Relaxed structures: Cu(111) on Al-ended V2AlC(0001) (211 MAX structure)

The metal film is strained to fit the substrate, and the learned potential PET-MAD placed it. DFT then relaxed the substrate's upper half and the film's two nearest planes, with the rest of the film rigid.

The substrate's slab alone (14 Al, 14 C and 28 V atoms), relaxed in r2SCAN+rVV10:
56
Lattice="-7.1999 2.4941 0 -5.7599 -4.9883 0 0 0 30.2922" pbc="T T F"
V -8.642 -3.323 5.5
V -5.762 -3.323 5.5
V -10.082 -0.829 5.5
V -7.202 -0.829 5.5
V -4.322 -0.829 5.5
V -1.442 -0.829 5.5
V -5.762 1.665 5.5
C -5.762 -4.986 6.545
C -10.082 -2.492 6.545
C -7.202 -2.492 6.545
C -4.322 -2.492 6.545
C -8.642 0.002 6.545
C -5.762 0.002 6.545
C -2.882 0.002 6.545
V -7.202 -4.155 7.695
V -11.522 -1.661 7.695
V -8.642 -1.661 7.695
V -5.762 -1.661 7.695
V -2.882 -1.661 7.695
V -7.202 0.833 7.695
V -4.322 0.833 7.695
Al -8.64 -3.325 9.853
Al -5.76 -3.325 9.853
Al -10.08 -0.831 9.853
Al -7.2 -0.831 9.853
Al -4.32 -0.831 9.853
Al -1.44 -0.831 9.853
Al -5.76 1.663 9.853
V -7.2 -4.157 12.003
V -11.52 -1.663 12.003
V -8.64 -1.663 12.003
V -5.76 -1.663 12.003
V -2.88 -1.663 12.003
V -7.2 0.831 12.003
V -4.32 0.831 12.003
C -10.08 -2.494 13.129
C -7.2 -2.494 13.129
C -4.32 -2.494 13.129
C -8.64 0 13.129
C -5.76 0 13.129
C -2.88 0 13.129
C 0 0 13.129
V -8.64 -3.326 14.257
V -5.76 -3.326 14.257
V -10.08 -0.832 14.257
V -7.2 -0.832 14.257
V -4.32 -0.832 14.257
V -1.44 -0.832 14.257
V -5.76 1.663 14.257
Al -7.199 -4.156 16.409
Al -11.519 -1.662 16.409
Al -8.639 -1.662 16.409
Al -5.759 -1.662 16.409
Al -2.879 -1.662 16.409
Al -7.199 0.833 16.409
Al -4.319 0.833 16.409

The strained film alone (36 Cu atoms), relaxed in r2SCAN+rVV10:
36
Lattice="-7.1999 2.4941 0 -5.7599 -4.9883 0 0 0 30.2922" pbc="T T F"
Cu -5.831 -2.803 18.695
Cu -8.231 -1.971 18.695
Cu -10.631 -1.14 18.695
Cu -3.911 -1.14 18.695
Cu -6.311 -0.308 18.695
Cu -8.711 0.523 18.695
Cu -1.991 0.523 18.695
Cu -4.391 1.354 18.695
Cu -6.791 2.186 18.695
Cu -4.872 -3.911 20.724
Cu -7.272 -3.079 20.724
Cu -9.672 -2.248 20.724
Cu -2.952 -2.248 20.724
Cu -5.352 -1.417 20.724
Cu -7.752 -0.585 20.724
Cu -1.032 -0.585 20.724
Cu -3.432 0.246 20.724
Cu -5.832 1.078 20.724
Cu -6.313 -4.187 22.763
Cu -8.713 -3.356 22.763
Cu -11.113 -2.525 22.763
Cu -4.393 -2.525 22.763
Cu -6.793 -1.693 22.763
Cu -9.193 -0.862 22.763
Cu -2.473 -0.862 22.763
Cu -4.873 -0.031 22.763
Cu -7.273 0.801 22.763
Cu -5.833 -2.802 24.819
Cu -8.233 -1.97 24.819
Cu -10.633 -1.139 24.819
Cu -3.913 -1.139 24.819
Cu -6.313 -0.308 24.819
Cu -8.713 0.524 24.819
Cu -1.993 0.524 24.819
Cu -4.393 1.355 24.819
Cu -6.793 2.186 24.819
